Relaxed structures: I4/mcm W2B(101) on P-62m Pt2Ge(10-10)

5 cells of W2B(101) on 4 of Pt2Ge(10-10), with [10-1] along [0001]; the film is strained by −2.8% and −3.1% in the plane and +2.4% along its normal. The learned potential PET-MAD placed the film on the substrate, for up to three pairs of terminations. DFT then relaxed up to 6 Å on each side of the interface, with the rest of the substrate held and the rest of the film rigid, and the same atoms of each slab alone.

The interface (35 B, 24 Ge, 48 Pt and 70 W atoms), relaxed in r2SCAN+rVV10:
177
Lattice="-7.0961 0 0 -3.548 -13.423 0 0 0 38.4" pbc="T T F"
Pt -7.132 -11.918 7.597
Pt -3.584 -11.918 7.597
Ge -8.906 -7.03 7.577
Ge -5.357 -7.03 7.577
Pt -7.132 -5.206 7.597
Pt -3.584 -5.206 7.597
Ge -5.357 -0.318 7.577
Ge -1.81 -0.318 7.577
Pt -8.906 -9.602 7.935
Pt -5.358 -9.602 7.935
Pt -5.358 -2.89 7.935
Pt -1.81 -2.89 7.935
Pt -7.134 -7.703 9.274
Pt -3.586 -7.703 9.274
Pt -7.134 -0.991 9.274
Pt -3.586 -0.991 9.274
Ge -7.129 -10.218 9.548
Ge -3.581 -10.218 9.548
Ge -7.129 -3.506 9.548
Ge -3.581 -3.506 9.548
Pt -8.908 -12.137 9.727
Pt -5.36 -12.137 9.727
Pt -5.36 -5.425 9.727
Pt -1.812 -5.425 9.727
Pt -8.905 -9.184 11.178
Pt -5.357 -9.184 11.178
Pt -5.357 -2.473 11.178
Pt -1.809 -2.473 11.178
Ge -8.793 -6.839 11.607
Ge -5.245 -6.839 11.607
Ge -5.245 -0.127 11.607
Ge -1.697 -0.127 11.607
Pt -7.116 -11.361 11.815
Pt -3.567 -11.361 11.815
Pt -7.116 -4.649 11.815
Pt -3.567 -4.649 11.815
Pt -7.062 -7.939 13.126
Pt -3.555 -7.923 13.074
Pt -3.606 -1.445 13.143
Pt -7.026 -1.277 13.221
Ge -8.825 -10.091 13.413
Ge -5.478 -10.066 13.417
Ge -1.708 -3.406 13.415
Ge -5.41 -3.277 13.602
Pt -8.741 -12.562 13.847
Pt -5.512 -12.624 13.772
Pt -5.387 -5.715 13.821
Pt -1.709 -5.777 13.861
Pt -3.614 -10.94 14.911
Pt -7.032 -10.791 15.306
Pt -8.905 -8.459 15.299
Ge -3.561 -6.699 15.316
Pt -1.652 -1.943 15.349
Pt -5.276 -8.508 15.445
Pt -3.568 -4.188 15.444
Ge -3.624 -0.393 15.394
Ge -6.928 -0.076 15.477
Ge -7.081 -6.785 15.632
Pt -7.082 -4.292 15.635
Pt -5.455 -1.983 16.104
Pt -5.306 -12.648 16.698
Ge -9.113 -10.516 16.698
Ge -5.274 -10.277 17.243
Ge -1.819 -3.66 17.171
Ge -5.213 -4.12 17.337
Pt -8.022 -12.523 17.382
Pt -7.308 -8.751 17.587
Pt -3.767 -6.133 17.682
Pt -3.336 -8.764 17.807
Pt -3.148 -1.551 17.765
Pt -6.808 -5.971 18.032
Pt -6.744 -0.376 18.191
W -5.518 -13.014 19.329
W -8.904 -10.463 19.303
W -5.353 -7.754 19.332
W -1.891 -5.032 19.348
W -5.363 -2.38 19.314
B -3.379 -12.188 19.731
B -6.841 -9.525 19.711
W -4.654 -10.38 19.839
W -8.294 -7.699 19.84
B -3.322 -6.795 19.777
B -6.948 -4.064 19.817
W -1.211 -2.309 19.777
W -8.269 -13.071 19.912
W -4.77 -4.963 19.892
B -3.374 -1.466 19.867
W -6.871 -5.926 21.139
W -6.882 -0.575 21.142
W -6.826 -11.273 21.164
W -3.292 -8.604 21.176
W -3.298 -3.242 21.21
B -8.24 -9.463 21.343
B -1.116 -4.056 21.331
B -4.671 -12.131 21.357
B -4.68 -6.775 21.359
B -4.692 -1.423 21.366
W -9.711 -11.226 21.747
W -6.17 -8.546 21.72
W -2.627 -5.845 21.766
W -6.171 -3.16 21.782
W -2.626 -0.484 21.768
W -8.36 -13.091 23.003
W -4.805 -10.4 23.002
W -8.355 -7.723 22.996
W -4.819 -5.049 22.994
W -1.267 -2.355 22.996
B -6.271 -12.175 23.35
B -6.271 -6.816 23.329
B -2.714 -9.493 23.351
B -2.737 -4.123 23.377
B -6.282 -1.43 23.355
W -4.146 -13.066 23.563
W -7.691 -10.389 23.579
W -4.15 -7.705 23.571
W -7.697 -5.021 23.56
W -4.152 -2.32 23.584
W -9.848 -11.257 24.863
W -6.3 -8.573 24.863
W -2.752 -5.888 24.863
W -6.3 -3.203 24.863
W -2.752 -0.519 24.863
B -7.739 -12.159 25.156
B -4.191 -9.475 25.156
B -7.739 -6.79 25.156
B -4.191 -4.106 25.156
B -0.643 -1.421 25.156
W -5.631 -11.254 25.447
W -9.179 -8.57 25.447
W -5.631 -5.885 25.447
W -2.083 -3.2 25.447
W -5.631 -0.516 25.447
W -4.241 -13.064 26.71
W -7.789 -10.38 26.71
W -4.241 -7.695 26.71
W -7.789 -5.011 26.71
W -4.241 -2.326 26.71
B -9.214 -12.163 26.986
B -5.666 -9.478 26.986
B -2.118 -6.793 26.986
B -5.666 -4.109 26.986
B -2.118 -1.424 26.986
W -7.113 -13.064 27.286
W -3.565 -10.379 27.286
W -7.113 -7.695 27.286
W -3.565 -5.01 27.286
W -7.113 -2.325 27.286
W -5.744 -11.242 28.543
W -9.291 -8.557 28.543
W -5.744 -5.872 28.543
W -2.195 -3.188 28.543
W -5.744 -0.503 28.543
B -3.647 -12.134 28.808
B -7.195 -9.449 28.808
B -3.647 -6.764 28.808
B -7.195 -4.08 28.808
B -3.647 -1.395 28.808
W -8.594 -11.284 29.192
W -5.046 -8.599 29.192
W -8.594 -5.915 29.192
W -5.046 -3.23 29.192
W -1.498 -0.545 29.192
W -7.193 -13.103 30.412
W -3.645 -10.418 30.412
W -7.193 -7.734 30.412
W -3.645 -5.049 30.412
W -7.193 -2.364 30.412
B -5.069 -12.181 30.66
B -8.617 -9.497 30.66
B -5.069 -6.812 30.66
B -1.52 -4.128 30.66
B -5.069 -1.443 30.66
W -10.084 -13.168 30.837
W -6.535 -10.483 30.837
W -2.987 -7.799 30.837
W -6.535 -5.114 30.837
W -2.987 -2.43 30.837

The strained slab of I4/mcm W2B(101) alone (35 B and 70 W atoms), relaxed in r2SCAN+rVV10:
105
Lattice="-7.0961 0 0 -3.548 -13.423 0 0 0 25.6" pbc="T T F"
W -5.142 -13.173 7.121
W -8.69 -10.488 7.121
W -5.142 -7.804 7.122
W -1.594 -5.119 7.121
W -5.142 -2.435 7.121
B -10.067 -12.265 7.199
B -6.519 -9.58 7.199
B -2.97 -6.896 7.199
B -6.519 -4.211 7.2
B -2.971 -1.526 7.199
W -8.011 -13.24 7.561
W -4.463 -10.556 7.562
W -8.011 -7.871 7.561
W -4.463 -5.187 7.561
W -0.915 -2.502 7.561
W -6.658 -11.33 8.738
W -3.11 -8.646 8.738
W -6.658 -5.961 8.738
W -3.11 -3.276 8.738
W -6.658 -0.592 8.738
B -4.541 -12.22 9.168
B -8.089 -9.535 9.168
B -4.541 -6.851 9.168
B -8.088 -4.166 9.168
B -4.54 -1.481 9.168
W -9.51 -11.337 9.38
W -5.962 -8.653 9.38
W -2.414 -5.968 9.38
W -5.962 -3.284 9.38
W -2.414 -0.599 9.38
W -8.106 -13.137 10.656
W -4.558 -10.452 10.656
W -8.106 -7.768 10.656
W -4.558 -5.083 10.656
W -1.01 -2.399 10.656
B -5.984 -12.247 10.909
B -9.532 -9.562 10.909
B -5.984 -6.878 10.909
B -2.436 -4.193 10.909
B -5.984 -1.508 10.909
W -3.887 -13.158 11.223
W -7.435 -10.473 11.223
W -3.887 -7.789 11.223
W -7.435 -5.104 11.223
W -3.887 -2.42 11.223
W -9.604 -11.32 12.503
W -6.056 -8.636 12.503
W -2.508 -5.951 12.503
W -6.056 -3.266 12.503
W -2.508 -0.582 12.503
B -7.494 -12.223 12.796
B -3.946 -9.538 12.796
B -7.494 -6.853 12.796
B -3.946 -4.169 12.796
B -0.398 -1.484 12.796
W -5.386 -11.317 13.087
W -8.934 -8.633 13.087
W -5.386 -5.948 13.087
W -1.838 -3.263 13.087
W -5.386 -0.579 13.087
W -3.996 -13.127 14.351
W -7.544 -10.443 14.351
W -3.996 -7.758 14.351
W -7.544 -5.074 14.351
W -3.996 -2.389 14.351
B -8.969 -12.226 14.627
B -5.421 -9.541 14.627
B -1.873 -6.856 14.627
B -5.421 -4.172 14.627
B -1.873 -1.487 14.627
W -6.868 -13.127 14.926
W -3.32 -10.442 14.926
W -6.868 -7.758 14.926
W -3.32 -5.073 14.926
W -6.868 -2.388 14.926
W -5.499 -11.305 16.184
W -9.047 -8.62 16.184
W -5.499 -5.935 16.184
W -1.951 -3.251 16.184
W -5.499 -0.566 16.184
B -3.403 -12.197 16.448
B -6.951 -9.512 16.448
B -3.403 -6.827 16.448
B -6.951 -4.143 16.448
B -3.403 -1.458 16.448
W -8.349 -11.347 16.832
W -4.801 -8.662 16.832
W -8.349 -5.977 16.832
W -4.801 -3.293 16.832
W -1.253 -0.608 16.832
W -6.949 -13.166 18.052
W -3.401 -10.481 18.052
W -6.949 -7.797 18.052
W -3.401 -5.112 18.052
W -6.949 -2.427 18.052
B -4.824 -12.244 18.301
B -8.372 -9.56 18.301
B -4.824 -6.875 18.301
B -1.276 -4.19 18.301
B -4.824 -1.506 18.301
W -9.839 -13.231 18.477
W -6.291 -10.546 18.477
W -2.743 -7.862 18.477
W -6.291 -5.177 18.477
W -2.743 -2.493 18.477
